Relaxed structures from a DFT study of these cases:
- tricarbonyl(2,3-dimethylbutadiene)ruthenium adsorbed on a full inhibitor layer of acetylacetone (enol) (bound by Hacac → C5H7O2* + ½ H2; 2.5 per nm²) on bare Ru(0001)
- the reaction Ru(dmbd)(CO)3 → C9H9O3Ru* + H* (by C-H scission; Ru(dmbd)(CO)3 = tricarbonyl(2,3-dimethylbutadiene)ruthenium) at a full inhibitor layer of acetylacetone (enol) (bound by Hacac → C5H7O2* + ½ H2; 2.5 per nm²) on bare Ru(0001)
- the reaction Ru(dmbd)(CO)3 → Ru(dmbd)(CO)2* + CO* (Ru(dmbd)(CO)3 = tricarbonyl(2,3-dimethylbutadiene)ruthenium) at a full inhibitor layer of acetylacetone (enol) (bound by Hacac → C5H7O2* + ½ H2; 2.5 per nm²) on bare Ru(0001)
- tricarbonyl(2,3-dimethylbutadiene)ruthenium adsorbed on a full inhibitor layer of acetylacetone (enol) (bound by Hacac → C5H7O2* + ½ H2; 2.5 per nm²), less one molecule per cell, on bare Ru(0001)
- the reaction Ru(dmbd)(CO)3 → C9H9O3Ru* + H* (by C-H scission; Ru(dmbd)(CO)3 = tricarbonyl(2,3-dimethylbutadiene)ruthenium) at a full inhibitor layer of acetylacetone (enol) (bound by Hacac → C5H7O2* + ½ H2; 2.5 per nm²), less one molecule per cell, on bare Ru(0001)
- the reaction Ru(dmbd)(CO)3 → Ru(dmbd)(CO)3* (between the inhibitors; Ru(dmbd)(CO)3 = tricarbonyl(2,3-dimethylbutadiene)ruthenium) at a full inhibitor layer of acetylacetone (enol) (bound by Hacac → C5H7O2* + ½ H2; 2.5 per nm²), less one molecule per cell, on bare Ru(0001)
- the reaction [C5H7O2]* + Ru(dmbd)(CO)3 → [C5H7O2]Ru(dmbd)(CO)2* + CO (Ru(dmbd)(CO)3 = tricarbonyl(2,3-dimethylbutadiene)ruthenium) at a full inhibitor layer of acetylacetone (enol) (bound by Hacac → C5H7O2* + ½ H2; 2.5 per nm²), less one molecule per cell, on bare Ru(0001)
- the reaction Ru(dmbd)(CO)3 → Ru(dmbd)(CO)2* + CO* (Ru(dmbd)(CO)3 = tricarbonyl(2,3-dimethylbutadiene)ruthenium) at a full inhibitor layer of acetylacetone (enol) (bound by Hacac → C5H7O2* + ½ H2; 2.5 per nm²), less one molecule per cell, on bare Ru(0001)

They can include metastable forms and reference structures, such as a clean host or a free molecule. Learned potentials proposed many of the starting structures, and made any amorphous part.

A slab (C24H31O9Ru101), relaxed in r2SCAN+rVV10 with the first 50 atoms held:
165
Lattice="13.485 0 0 -6.7425 11.6784 0 0 0 27.5" pbc="T T F"
Ru 0 1.557 6
Ru 2.697 1.557 6
Ru 5.394 1.557 6
Ru 8.091 1.557 6
Ru 10.788 1.557 6
Ru -1.349 3.893 6
Ru 1.348 3.893 6
Ru 4.045 3.893 6
Ru 6.742 3.893 6
Ru 9.439 3.893 6
Ru -2.697 6.229 6
Ru 0 6.229 6
Ru 2.697 6.229 6
Ru 5.394 6.229 6
Ru 8.091 6.229 6
Ru -4.046 8.564 6
Ru -1.349 8.564 6
Ru 1.348 8.564 6
Ru 4.045 8.564 6
Ru 6.742 8.564 6
Ru -5.394 10.9 6
Ru -2.697 10.9 6
Ru 0 10.9 6
Ru 2.697 10.9 6
Ru 5.394 10.9 6
Ru 1.348 0.779 8.126
Ru 4.045 0.779 8.126
Ru 6.742 0.779 8.126
Ru 9.439 0.779 8.126
Ru 12.136 0.779 8.126
Ru 0 3.114 8.126
Ru 2.697 3.114 8.126
Ru 5.394 3.114 8.126
Ru 8.091 3.114 8.126
Ru 10.788 3.114 8.126
Ru -1.349 5.45 8.126
Ru 1.348 5.45 8.126
Ru 4.045 5.45 8.126
Ru 6.742 5.45 8.126
Ru 9.439 5.45 8.126
Ru -2.697 7.786 8.126
Ru 0 7.786 8.126
Ru 2.697 7.786 8.126
Ru 5.394 7.786 8.126
Ru 8.091 7.786 8.126
Ru -4.046 10.121 8.126
Ru -1.349 10.121 8.126
Ru 1.348 10.121 8.126
Ru 4.045 10.121 8.126
Ru 6.742 10.121 8.126
Ru 0.006 1.549 10.249
Ru 2.68 1.543 10.248
Ru 1.347 3.897 10.238
Ru 4.044 3.886 10.238
Ru 6.748 3.894 10.24
Ru 2.704 6.223 10.238
Ru 5.393 6.219 10.229
Ru -1.354 8.566 10.233
Ru 1.344 8.575 10.243
Ru -5.386 10.888 10.248
Ru -2.712 10.888 10.249
Ru 0.009 10.907 10.235
Ru 2.705 10.904 10.229
Ru 5.404 1.548 10.254
Ru 8.107 1.557 10.252
Ru 10.794 1.553 10.256
Ru -1.343 3.901 10.259
Ru 9.44 3.899 10.263
Ru -2.705 6.224 10.256
Ru 0.006 6.222 10.252
Ru 8.093 6.237 10.265
Ru -4.047 8.57 10.279
Ru 4.04 8.556 10.269
Ru 6.741 8.565 10.271
Ru 5.394 10.908 10.26
Ru 12.154 0.725 12.282
Ru 6.74 0.793 12.299
Ru 4.043 0.879 12.314
Ru 0.013 3.11 12.309
Ru 2.735 3.106 12.261
Ru 5.39 3.089 12.261
Ru 8.084 3.117 12.313
Ru 10.82 3.115 12.285
Ru 6.739 5.42 12.266
Ru 9.475 5.443 12.35
Ru -1.33 5.472 12.274
Ru -2.647 7.775 12.304
Ru -0.031 7.809 12.257
Ru 2.665 7.808 12.294
Ru 5.371 7.764 12.318
Ru -1.326 10.109 12.325
Ru 1.31 10.101 12.33
Ru 4.07 10.128 12.283
Ru 6.683 10.133 12.294
Ru 9.503 0.795 12.428
Ru 4.082 5.362 12.395
Ru 1.299 5.485 12.353
Ru 8.038 7.78 12.376
Ru 1.345 0.796 12.452
Ru -4.094 10.123 12.452
C -2.536 10.999 13.606
C 1.086 1.675 14.199
H 11.146 3.288 14.343
O 6.895 0.708 14.409
C 9.462 1.843 14.416
C 4.715 5.716 14.412
C 2.242 6.244 14.415
O 2.554 7.547 14.382
O 0.434 2.689 14.458
O 8.336 2.691 14.484
C 3.347 5.302 14.463
C 9.731 5.573 14.516
C 0.892 5.825 14.516
C 9.443 6.96 14.469
O 4.987 7.104 14.507
O -2.946 7.796 14.542
C 0.975 10.141 14.505
C 1.184 11.548 14.465
C 9.253 0.442 14.563
H 7.553 2.015 14.573
H 6.749 4.937 14.575
H 4.049 7.515 14.572
C 8.135 7.529 14.595
O -4.627 9.787 14.596
H -3.301 8.72 14.665
C 7.874 8.91 14.725
H 3.132 4.31 14.846
H 0.182 6.608 14.779
H -0.024 9.842 14.815
O -2.626 11.352 14.796
H 0.691 4.85 14.948
H 8.966 4.93 14.939
H -2.749 5.358 14.873
H 7.351 6.865 14.925
H 1.775 9.538 14.92
H 6.212 10.264 14.931
C 10.7 2.475 14.964
H 3.302 11.509 14.982
H 11.479 1.73 15.113
H 5.473 3.828 15.061
C 5.768 4.881 15.075
Ru 2.044 0.291 15.292
H 3.659 2.27 15.319
C 6.645 9.387 15.421
H 5.902 8.605 15.505
H 10.473 2.961 15.92
C 2.91 2.023 16.094
H 5.905 5.198 16.117
C 0.528 0.515 16.242
H 2.221 2.872 16.165
H 6.959 9.693 16.425
H -3.409 10.398 16.845
O 13.064 0.683 16.883
C -4.044 11.225 17.188
C 3.576 1.782 17.411
H 5.269 3.1 17.442
H -4.843 10.789 17.801
C 3.471 0.564 17.949
H 3.751 3.866 17.89
C 4.33 2.942 17.986
H 4.578 2.808 19.038
H -1.981 10.954 19.069
C 4.069 0.106 19.243
H 4.616 0.892 19.763
H -3.448 11.405 19.917

A slab (C23H31O8Ru101), relaxed in r2SCAN+rVV10 with the first 50 atoms held:
163
Lattice="13.485 0 0 -6.7425 11.6784 0 0 0 27.5" pbc="T T F"
Ru 0 1.557 6
Ru 2.697 1.557 6
Ru 5.394 1.557 6
Ru 8.091 1.557 6
Ru 10.788 1.557 6
Ru -1.349 3.893 6
Ru 1.348 3.893 6
Ru 4.045 3.893 6
Ru 6.742 3.893 6
Ru 9.439 3.893 6
Ru -2.697 6.229 6
Ru 0 6.229 6
Ru 2.697 6.229 6
Ru 5.394 6.229 6
Ru 8.091 6.229 6
Ru -4.046 8.564 6
Ru -1.349 8.564 6
Ru 1.348 8.564 6
Ru 4.045 8.564 6
Ru 6.742 8.564 6
Ru -5.394 10.9 6
Ru -2.697 10.9 6
Ru 0 10.9 6
Ru 2.697 10.9 6
Ru 5.394 10.9 6
Ru 1.348 0.779 8.126
Ru 4.045 0.779 8.126
Ru 6.742 0.779 8.126
Ru 9.439 0.779 8.126
Ru 12.136 0.779 8.126
Ru 0 3.114 8.126
Ru 2.697 3.114 8.126
Ru 5.394 3.114 8.126
Ru 8.091 3.114 8.126
Ru 10.788 3.114 8.126
Ru -1.349 5.45 8.126
Ru 1.348 5.45 8.126
Ru 4.045 5.45 8.126
Ru 6.742 5.45 8.126
Ru 9.439 5.45 8.126
Ru -2.697 7.786 8.126
Ru 0 7.786 8.126
Ru 2.697 7.786 8.126
Ru 5.394 7.786 8.126
Ru 8.091 7.786 8.126
Ru -4.046 10.121 8.126
Ru -1.349 10.121 8.126
Ru 1.348 10.121 8.126
Ru 4.045 10.121 8.126
Ru 6.742 10.121 8.126
Ru 0.009 1.547 10.245
Ru -1.347 3.903 10.25
Ru 1.351 3.894 10.24
Ru 4.042 3.887 10.245
Ru 6.745 3.887 10.245
Ru 2.708 6.222 10.239
Ru 5.397 6.222 10.228
Ru -1.347 8.574 10.244
Ru 1.349 8.572 10.243
Ru -5.395 10.897 10.244
Ru 0.008 10.907 10.243
Ru 2.704 10.906 10.227
Ru 2.685 1.546 10.269
Ru 5.392 1.553 10.255
Ru 8.096 1.552 10.254
Ru 10.795 1.551 10.255
Ru 9.438 3.902 10.261
Ru -2.707 6.232 10.257
Ru 0.006 6.223 10.252
Ru 8.095 6.238 10.264
Ru -4.054 8.566 10.266
Ru 4.042 8.557 10.263
Ru 6.747 8.568 10.276
Ru -2.717 10.9 10.253
Ru 5.397 10.913 10.259
Ru 12.156 0.725 12.283
Ru 4.046 0.787 12.3
Ru 6.711 0.762 12.306
Ru 0.003 3.122 12.291
Ru 2.744 3.098 12.274
Ru 5.381 3.075 12.266
Ru 8.082 3.11 12.308
Ru 10.816 3.118 12.28
Ru 6.745 5.418 12.271
Ru 9.489 5.446 12.349
Ru -1.33 5.47 12.269
Ru 1.312 5.473 12.348
Ru -2.635 7.809 12.296
Ru -0.017 7.795 12.253
Ru 2.672 7.799 12.292
Ru 5.371 7.772 12.308
Ru -4.058 10.137 12.35
Ru -1.365 10.134 12.264
Ru 1.326 10.096 12.32
Ru 4.072 10.126 12.276
Ru 6.682 10.132 12.302
Ru 9.51 0.798 12.428
Ru 4.081 5.362 12.4
Ru 8.059 7.804 12.406
Ru 1.393 0.792 12.506
C 0.964 1.73 14.156
H 11.087 3.34 14.315
O 6.919 0.61 14.402
C 9.45 1.844 14.397
O 0.296 2.732 14.428
H 6.925 5.209 14.38
C 4.812 5.79 14.373
C 2.326 6.194 14.432
O 2.585 7.51 14.392
C 1.244 11.49 14.448
O 8.304 2.673 14.487
C 3.473 5.298 14.489
C 9.86 5.624 14.505
C 0.989 5.741 14.533
C -3.91 7.014 14.46
O 4.999 7.185 14.457
H 4.027 7.544 14.54
O -2.826 7.87 14.516
C 7.999 8.985 14.545
O -4.477 9.902 14.505
C 1.095 10.076 14.492
C 9.286 0.436 14.558
H 7.545 1.991 14.564
C 8.282 7.593 14.574
H -3.205 8.796 14.603
H 6.191 10.196 14.726
H -2.612 5.403 14.837
H 0.267 6.505 14.812
H 0.122 9.71 14.809
H 4.8 2.308 14.896
C 10.67 2.512 14.936
H 3.313 4.299 14.88
H 0.81 4.756 14.947
C 5.981 5.057 14.947
H 1.928 9.511 14.894
H 5.811 3.988 14.956
H 9.104 4.993 14.966
H 7.503 6.961 14.968
H 3.357 11.537 14.984
H 11.468 1.791 15.081
C 6.725 9.376 15.221
Ru 1.833 0.332 15.345
H 6.065 8.525 15.285
H -1.517 10.989 15.373
H 10.437 2.994 15.893
C 0.132 0.343 16.032
C 4.839 2.074 15.973
H 6.189 5.405 15.968
H 5.758 1.521 16.144
H 2.273 2.973 16.153
H 6.975 9.701 16.233
C 3.636 1.316 16.402
H -2.218 9.69 16.376
C -1.934 10.742 16.35
H 4.877 3.014 16.526
C 2.349 1.969 16.564
O 12.649 0.481 16.653
C -3.101 11.617 16.683
H -1.132 10.873 17.086
C -4.319 11.088 17.229
H -4.404 10.006 17.279
H 1.848 1.901 17.53
H -4.801 11.606 18.052
